Relaxed structures from a DFT study of an O vacancy near the interface of HfO2/SiO2 on Si0.75Ge0.25(001) strained to Si

They can include metastable forms and reference structures, such as a clean host or a free molecule. Learned potentials proposed many of the starting structures, and made any amorphous part.

A reaction's end (Ge22H6Hf33O130Si100), relaxed in HSE06:
291
Lattice="10.8885 0 0 0 10.8885 0 1.0626 -0.3853 38.1647" pbc="T T T"
O 2.81 2.748 0.104
Si 4.016 3.839 0.243
O 8.276 8.127 0.152
Si 9.446 9.252 0.219
Si 1.565 1.728 0.339
Si 1.962 7.045 0.302
Si 4.025 9.377 0.292
Si 7.172 6.97 0.411
Si 7.464 1.784 0.506
Si 9.094 3.549 0.508
Si 0.204 8.114 1.514
Ge 2.785 0.039 1.56
Si 8.474 0.03 1.643
Si 5.635 2.749 1.625
Si 3.029 5.488 1.643
Ge 5.542 8.161 1.634
Ge 8.257 5.372 1.748
Ge 10.912 2.73 1.769
Si 4.248 1.357 2.95
Ge 1.509 4.197 2.996
Si 9.762 6.772 2.971
Si 1.471 9.502 2.979
Ge 6.971 9.598 2.971
Si 6.866 4.071 3.143
Si 4.288 6.786 3.115
Si 9.72 1.272 3.181
Ge 8.347 8.14 4.349
Si 5.561 0.019 4.375
Ge 2.877 2.718 4.357
Si 8.295 2.692 4.426
Si 0.148 5.484 4.437
Si 2.861 8.178 4.37
Si 5.595 5.449 4.516
Si 0.205 10.82 4.474
Si 6.921 1.347 5.748
Si 1.531 1.349 5.801
Si 4.199 4.086 5.784
Si 9.677 4.075 5.777
Si 1.51 6.834 5.751
Si 6.98 6.81 5.821
Si 4.23 9.527 5.765
Si 9.684 9.499 5.775
Ge 8.293 -0.02 7.132
Ge 5.553 2.695 7.135
Si 2.908 0.021 7.154
Si 11.035 2.709 7.154
Ge 2.84 5.457 7.157
Si 8.351 5.455 7.159
Ge 11.01 8.124 7.167
Si 5.587 8.165 7.16
Si 9.669 1.352 8.518
Si 1.473 4.083 8.543
Ge 6.932 4.11 8.524
Si 4.233 6.803 8.545
Si 6.947 9.497 8.546
Ge 1.507 9.553 8.532
Si 4.231 1.346 8.572
Si 9.661 6.774 8.593
Si 5.622 -0.016 9.901
Si 10.964 -0.022 9.896
Ge 8.293 2.696 9.931
Si 2.877 2.764 9.881
Si 11.024 5.423 9.947
Si 5.556 5.45 9.924
Si 8.298 8.153 9.934
Ge 2.868 8.151 9.964
Si 1.478 1.371 11.111
Si 6.935 1.307 11.334
Si 4.228 4.094 11.325
Si 9.634 4.098 11.289
Si 1.445 6.797 11.349
Si 6.916 6.795 11.268
Si 4.303 9.533 11.273
Si 9.637 9.512 11.341
Ge 2.86 0.059 12.482
Ge 10.998 2.637 12.538
Si 8.292 -0.018 12.741
Si 5.562 2.654 12.677
Ge 8.243 5.445 12.699
Si 2.894 5.521 12.672
Si 10.949 8.135 12.749
Ge 5.634 8.17 12.727
Ge 1.463 4.097 13.874
Si 1.58 9.54 13.881
Si 4.178 1.316 14.021
Si 9.737 1.267 14.058
Si 6.909 3.95 14.07
Si 4.178 6.877 14.139
Si 9.498 6.87 14.19
Ge 6.976 9.572 14.277
Si 2.573 2.522 15.195
Si 10.781 5.23 15.204
H 7.047 6.445 15.17
Si 0.534 0.151 15.313
Si 8.657 2.906 15.294
Si 5.785 5.622 15.266
Si 3.252 8.75 15.322
Si 4.998 10.435 15.335
O 1.512 1.396 15.724
O 9.71 4.084 15.753
Si 8.093 8.075 15.861
H 0.688 5.795 16.313
O 3.081 3.297 16.532
H 5.234 -0.015 16.737
O 8.162 2.161 16.661
O 11.239 10.243 16.743
O 5.377 5.484 16.846
O 6.686 8.057 16.755
O 2.524 8.652 16.819
O 9.16 8.112 17.125
H 6.696 7.573 17.584
Si 1.366 9.39 17.699
Si 2.655 3.424 18.084
O 6.526 3.534 18.093
Si 7.916 2.708 18.161
O 1.132 4.007 18.221
Si 5.414 4.687 18.239
O 10.133 5.937 18.222
Si 9.945 7.532 18.412
O 11.372 8.281 18.484
O 9.286 3.484 18.601
O 3.896 4.306 18.681
O 2.766 1.982 18.779
Si 10.568 4.488 18.814
O 2.083 10.334 18.8
O 7.543 1.504 19.145
O 6.025 5.609 19.428
Si 2.148 0.805 19.676
O 9.103 7.771 19.81
O 0.633 1.279 20.045
O 6.733 10.072 20.147
Si 7.606 0.54 20.422
O 10.771 4.672 20.393
O 9.201 0.25 20.61
O 2.999 0.604 21.027
Si 6.426 5.205 20.954
Si 10.462 1.032 21.214
O 7.86 4.54 21.242
Si 9.242 7.994 21.411
Hf 6.038 8.811 21.475
O 5.302 4.188 21.565
O 6.415 6.67 21.663
O 7.143 1.193 21.815
O 3.273 5.776 21.831
O 10.383 8.963 21.826
Hf 9.747 4.457 21.997
O 4.192 8.238 22.036
O 10.078 2.406 22.064
O 9.358 6.571 22.238
O 7.889 8.556 22.218
O 2.893 3.16 22.331
Si 3.921 4.388 22.348
O 1.595 7.725 22.318
O 11.129 0.293 22.492
Si 3.054 7.207 22.535
O 5.448 10.273 22.749
Hf 3.182 1.049 22.939
O 11.311 4.808 23.317
Hf 0.748 9.252 23.311
Hf 7.613 6.638 23.492
O 2.648 9.972 23.452
Hf 6.622 0.853 23.699
O 4.934 1.946 23.741
O 1.634 1.835 23.893
O 3.879 4.616 24.003
O 6.503 5.014 23.986
Hf 10.482 1.555 24.107
O 8.888 4.869 24.113
O 8.448 1.995 24.174
O 3.386 7.226 24.208
O 5.916 7.615 24.207
Hf 1.886 3.842 24.341
Hf 4.481 9.206 24.301
O 11.499 7.835 24.833
Hf 10.459 6.039 24.895
O 8.762 7.443 24.949
O 10.676 10.623 24.893
O 6.263 10.158 25.061
O 3.756 0.337 25.243
Hf 7.534 3.614 25.182
Hf 5.075 5.925 25.152
O 11.04 3.07 25.421
O 1.41 5.491 25.621
O 6.612 1.681 25.698
Hf 4.573 2.194 25.878
O 2.752 3.017 26.056
O 5.619 4.014 26.093
Hf 2.191 7.322 26.179
O 3.743 8.781 26.198
O 6.729 6.272 26.49
O 3.788 6.029 26.671
O 8.646 9.767 26.687
O 9.819 5.997 26.77
Hf 6.865 -0.244 26.924
Hf 8.333 7.58 26.948
O 1.492 0.778 27.018
O 1.313 9.125 27.04
Hf 10.562 10.435 26.951
O 8.016 3.757 27.078
Hf 3.053 10.475 27.084
O 9.961 1.46 27.208
Hf 0.965 2.714 27.32
O 4.725 0.903 27.519
O 6.537 8.825 27.728
Hf 6.538 4.919 28.058
O 1.975 6.903 28.232
O 10.003 7.928 28.189
O 7.292 1.138 28.352
O 10.416 3.913 28.366
Hf 8.902 2.499 28.547
O 2.267 3.781 28.482
O 4.935 3.68 28.624
Hf 3.406 5.463 28.654
O 8.052 6.172 28.706
Hf 9.983 5.854 28.912
O 5.243 6.395 29.008
O 2.797 9.72 29.045
O 10.648 10.326 29.028
Hf 0.857 8.507 29.142
Hf 5.62 1.882 29.364
O 0.94 1.864 29.518
O 7.319 3.46 29.572
Hf 5.787 8.332 29.553
O 5.431 10.485 29.815
O 3.753 1.509 30.059
O 11.092 6.929 30.276
O 9.29 1.869 30.434
Hf 2.373 2.965 30.363
O 2.917 5.099 30.536
O 7.395 8.202 30.536
Hf 10.911 0.479 30.745
Hf 3.64 10.369 30.691
O 9.556 4.646 30.913
O 0.908 9.351 31.049
O 4.435 8.482 31.062
O 5.868 2.494 31.408
Hf 7.945 3.233 31.563
O 1.962 0.839 31.757
O 1.076 3.682 31.82
Si 10.595 4.488 32.128
Si 7.727 8.395 32.102
O 3.518 3.377 32.223
O 7.083 4.914 32.241
Hf 11.172 7.857 32.307
O 9.893 0.087 32.436
O 2.409 7.208 32.42
O 9.184 7.83 32.359
O 7.481 9.939 32.477
Hf 2.529 5.181 32.615
Si 4.84 2.592 32.674
O 7.826 1.693 32.788
O 11.253 5.803 32.778
O 6.519 7.58 32.916
O 3.226 9.832 32.863
O 4.262 1.109 33.033
Si 8.424 0.235 33.083
Si 2.753 0.465 33.149
O 4.74 5.944 33.097
Hf 4.066 7.945 33.127
O 9.779 3.575 33.23
Si 6.387 5.93 33.248
O 5.427 3.302 34.017
O 11.184 8.704 34.101
O 1.919 0.772 34.457
O 2.45 5.186 34.574
O 8.268 0.05 34.704
O 7.186 5.827 34.662
Si 9.982 3.414 34.892
O 3.426 7.59 34.98
O 11.506 2.867 35.234
O 8.793 2.479 35.417
O 9.626 4.887 35.434
O 9.261 7.439 35.409
O 3.481 2.507 35.492
Si 5.105 2.768 35.54
Si 10.753 8.116 35.531
Si 1.949 1.935 35.594
Si 8.483 6.038 35.626
Si 2.445 6.431 35.599
Si 7.802 1.22 35.712
O 6.192 1.545 35.654
O 11.828 6.963 35.875
O 5.426 3.745 36.804
O 10.797 9.175 36.79
O 1.847 1.233 37.046
O 2.832 5.848 37.069
O 7.854 5.964 37.117
O 8.101 0.759 37.219
H 5.737 9.567 37.25
H 10.644 3.592 37.349
O 3.963 7.907 37.99
